Relaxed structures: Fm-3m InTe(100) on Fd-3m PrMg2(111)

5 cells of InTe(100) on 3 of PrMg2(111), with [001] along [10-1]; the film is strained by +3.0% and −0.9% in the plane and −0.3% along its normal. The learned potential PET-MAD placed the film on the substrate, for up to three pairs of terminations. DFT then relaxed up to 6 Å on each side of the interface, with the rest of the substrate held and the rest of the film rigid, and the same atoms of each slab alone.

The interface (20 In, 36 Mg, 18 Pr and 20 Te atoms), relaxed in r2SCAN+rVV10:
94
Lattice="6.1441 0 0 -3.072 15.9627 0 0 0 38.4" pbc="T T F"
Mg 1.529 0.885 6.864
Mg 4.587 0.884 6.862
Mg 3.059 3.533 6.867
Mg 1.515 6.205 6.862
Mg 4.601 6.206 6.864
Mg -0.013 8.854 6.867
Mg -1.557 11.526 6.862
Mg 1.529 11.527 6.864
Mg 3.059 14.175 6.867
Pr -0.014 3.541 8.675
Pr 3.058 8.862 8.675
Pr -0.014 14.183 8.675
Mg 3.067 1.768 9.329
Mg -0.005 7.089 9.329
Mg 3.067 12.41 9.329
Pr 6.138 0.003 9.876
Pr 3.066 5.324 9.876
Pr -0.006 10.645 9.876
Mg 3.072 0 11.819
Mg 1.536 2.661 11.819
Mg 4.608 2.661 11.819
Mg 0 5.321 11.819
Mg -1.536 7.981 11.819
Mg 1.536 7.981 11.819
Mg 3.072 10.642 11.819
Mg -1.536 13.302 11.819
Mg 1.536 13.302 11.819
Pr 0 0 13.7
Pr 3.072 5.321 13.7
Pr 0 10.642 13.7
Mg 0 3.547 14.327
Mg 3.072 8.868 14.327
Mg 0 14.189 14.327
Pr 3.071 1.75 14.932
Pr 0.006 7.101 14.894
Pr 3.068 12.413 14.98
Mg 3.091 7.098 16.782
Mg -1.522 9.793 16.846
Mg -1.546 15.09 16.756
Mg 1.566 15.096 16.75
Mg -0.036 1.826 16.92
Mg 1.509 4.431 16.85
Mg 4.581 4.422 16.907
Mg 1.577 9.796 16.87
Mg 0.011 12.433 16.895
Pr 0.028 7.06 18.537
Pr 2.971 1.935 18.814
Pr 3.037 12.398 19.216
Mg -2.984 15.94 19.231
Mg 2.991 5.402 19.34
Mg -0.007 10.663 19.398
Pr 0.065 14.426 19.631
Pr 3.223 8.788 19.82
Pr -0.311 3.551 20.395
Te 4.641 0.669 21.443
Te -1.177 6.56 21.425
Te 2.589 3.726 21.628
In 1.593 0.623 21.842
In 1.692 6.916 21.882
Te 1.631 10.408 21.868
Te -1.547 13.341 22.034
In -1.381 10.304 22.213
In 1.65 13.437 22.196
In -0.505 3.059 23.57
Te 1.679 0.746 24.747
Te 1.414 7.38 24.759
Te -1.51 10.6 25.144
Te 1.597 13.719 25.064
In 4.607 0.812 25.206
In 4.51 7.552 25.167
In 1.554 10.535 25.197
In -1.492 13.702 25.212
In 1.46 4.36 25.265
Te 4.27 4.619 25.506
Te 4.542 1.026 28.274
Te 1.469 4.218 28.274
Te 4.542 7.411 28.274
Te 1.469 10.603 28.274
Te -1.603 13.796 28.274
In 1.468 1.03 28.448
In 4.54 4.223 28.448
In 1.468 7.415 28.448
In -1.603 10.608 28.448
In 1.468 13.8 28.448
In 4.539 1.032 31.298
In 1.467 4.224 31.298
In 4.539 7.417 31.298
In 1.467 10.609 31.298
In -1.605 13.802 31.298
Te 1.467 1.03 31.546
Te 4.539 4.222 31.546
Te 1.467 7.415 31.546
Te -1.605 10.607 31.546
Te 1.467 13.8 31.546

The strained slab of Fm-3m InTe(100) alone (20 In and 20 Te atoms), relaxed in r2SCAN+rVV10:
40
Lattice="6.1441 0 0 -3.072 15.9627 0 0 0 23.04" pbc="T T F"
Te 4.492 1.119 6.671
Te 1.42 4.311 6.671
Te 4.492 7.504 6.671
Te 1.42 10.696 6.671
Te -1.652 13.889 6.671
In 1.42 1.118 6.969
In 4.492 4.311 6.969
In 1.42 7.504 6.969
In -1.652 10.696 6.969
In 1.42 13.889 6.969
In 4.489 1.119 9.742
In 1.417 4.311 9.742
In 4.489 7.504 9.742
In 1.417 10.696 9.742
In -1.655 13.889 9.742
Te 1.417 1.118 9.943
Te 4.489 4.311 9.943
Te 1.417 7.503 9.943
Te -1.655 10.696 9.943
Te 1.417 13.889 9.943
Te 4.483 1.121 13.049
Te 1.411 4.314 13.049
Te 4.483 7.507 13.049
Te 1.411 10.699 13.049
Te -1.661 13.892 13.049
In 1.41 1.126 13.223
In 4.482 4.319 13.223
In 1.41 7.511 13.223
In -1.662 10.704 13.223
In 1.41 13.896 13.223
In 4.481 1.127 16.073
In 1.409 4.32 16.073
In 4.481 7.512 16.073
In 1.409 10.705 16.073
In -1.663 13.898 16.073
Te 1.408 1.126 16.321
Te 4.48 4.318 16.321
Te 1.408 7.511 16.321
Te -1.664 10.703 16.321
Te 1.408 13.896 16.321

The interface (20 In, 36 Mg, 18 Pr and 20 Te atoms), relaxed in r2SCAN+rVV10:
94
Lattice="6.1441 0 0 -3.072 15.9627 0 0 0 38.4" pbc="T T F"
Pr 3.063 1.764 6.737
Pr -0.009 7.085 6.737
Pr 3.063 12.406 6.737
Mg 3.065 5.316 7.072
Mg -0.007 10.637 7.072
Mg 3.065 15.957 7.072
Pr 0.002 3.548 7.84
Pr 3.074 8.869 7.84
Pr 0.002 14.19 7.84
Mg 1.535 0.886 9.688
Mg 4.605 0.883 9.693
Mg 3.073 3.546 9.688
Mg 1.533 6.204 9.693
Mg 4.607 6.207 9.688
Mg 0.001 8.867 9.688
Mg -1.539 11.525 9.693
Mg 1.535 11.528 9.688
Mg 3.073 14.187 9.688
Pr 0 3.547 11.585
Pr 3.072 8.868 11.585
Pr 0 14.189 11.585
Mg 3.072 1.774 12.213
Mg 0 7.095 12.213
Mg 3.072 12.415 12.213
Pr 0 0 12.84
Pr 3.072 5.321 12.84
Pr 0 10.642 12.84
Mg 3.072 0 14.721
Mg 1.536 2.661 14.721
Mg 4.608 2.661 14.721
Mg 0 5.321 14.721
Mg -1.536 7.981 14.721
Mg 1.536 7.981 14.721
Mg 3.072 10.642 14.721
Mg -1.536 13.302 14.721
Mg 1.536 13.302 14.721
Pr 0.003 0.033 16.6
Pr 3.062 5.354 16.61
Pr 0.003 10.588 16.718
Mg 0.034 3.553 17.236
Mg 3.085 8.85 17.234
Mg 0 14.214 17.214
Pr 3.103 12.435 17.755
Pr 3.087 1.864 17.868
Pr 0.016 7.033 17.88
Mg 4.58 4.451 19.625
Mg -0.022 1.71 19.662
Mg 3.112 7.093 19.691
Mg -1.533 9.824 19.737
Mg 1.521 9.834 19.673
Mg -0.038 12.448 19.708
Mg -1.557 15.074 19.653
Mg 1.559 15.083 19.652
Mg 1.558 4.412 19.892
In 3.007 12.466 20.832
Te 3.473 2.298 21.065
Te -0.25 6.488 21.053
Te 2.981 8.892 22.034
Te -2.891 15.833 22.128
In 0.12 15.268 22.287
In 0.4 2.994 22.359
In 2.887 5.703 22.354
In -0.013 9.398 22.358
Te 0.609 12.339 22.506
Te 0.111 2.795 25.237
Te 3.21 5.99 25.196
Te 0.138 15.537 25.238
Te 0.103 9.203 25.277
In 3.177 9.29 25.34
In -2.936 15.472 25.341
In 3.192 2.793 25.37
In 0.135 5.979 25.365
In 0.134 12.378 25.448
Te 3.268 12.386 25.385
Te 3.212 2.786 28.409
Te 0.14 5.979 28.409
Te 3.212 9.172 28.409
Te 0.14 12.364 28.409
Te -2.932 15.557 28.409
In 0.139 2.791 28.582
In 3.211 5.984 28.582
In 0.139 9.176 28.582
In 3.211 12.369 28.582
In 0.139 15.561 28.582
In 3.209 2.792 31.433
In 0.137 5.985 31.433
In 3.21 9.177 31.433
In 0.137 12.37 31.433
In -2.935 15.562 31.433
Te 0.137 2.79 31.68
Te 3.209 5.983 31.68
Te 0.137 9.175 31.68
Te 3.209 12.368 31.68
Te 0.137 15.56 31.68
